Relaxed structures from a DFT study of the gas-phase silylation Ir(CH2CHCHCH2)Cp + SiH4 → Ir(CH2CHCHCH2)(SiH3) + CpH

They can include metastable forms and fragments. Learned potentials proposed many of the starting structures.

A free molecule (4 C, 9 H, 1 Ir and 1 Si atoms, singlet), relaxed in ωB97X-D3(BJ):
15
pbc="F F F"
Ir -0.389 0.215 -0.138
C 1.289 1.394 0.741
H 1.823 1.704 -0.165
H 1.096 2.182 1.474
C 1.32 0.056 1.163
H 1.022 -0.216 2.182
C 1.347 -0.951 0.115
H 2.035 -0.863 -0.732
C 0.251 -1.849 0.099
H 0.158 -2.551 -0.734
H -0.207 -2.177 1.041
Si -2.246 0.343 -1.329
H -2.374 0.964 -2.685
H -1.452 1.56 -0.14
H -3.671 0.191 -0.892

An intermediate (9 C, 15 H, 1 Ir and 1 Si atoms, singlet), relaxed in ωB97X-D3(BJ):
26
pbc="F F F"
Ir -0.566 -0.602 -0.06
C 1.186 -1.644 -0.602
H 1.065 -2.39 -1.39
H 1.721 -2.014 0.28
C 1.35 -0.267 -0.969
H 1.327 -0.029 -2.038
C 2.2 0.651 -0.176
H 2.456 0.31 0.836
C 2.66 1.828 -0.612
H 2.418 2.196 -1.614
H 3.29 2.463 0.018
C -2.382 -0.266 1.103
H -3.372 -0.267 0.65
C -1.542 0.887 1.294
H -1.773 1.907 0.989
C -0.364 0.463 1.973
H 0.473 1.102 2.252
C -0.473 -0.942 2.216
H 0.274 -1.561 2.712
C -1.72 -1.397 1.699
H -2.106 -2.413 1.749
Si -1.132 0.642 -1.942
H -0.515 2.005 -1.926
H -0.733 0.035 -3.245
H -1.133 -1.569 -1.17
H -2.609 0.869 -2.026
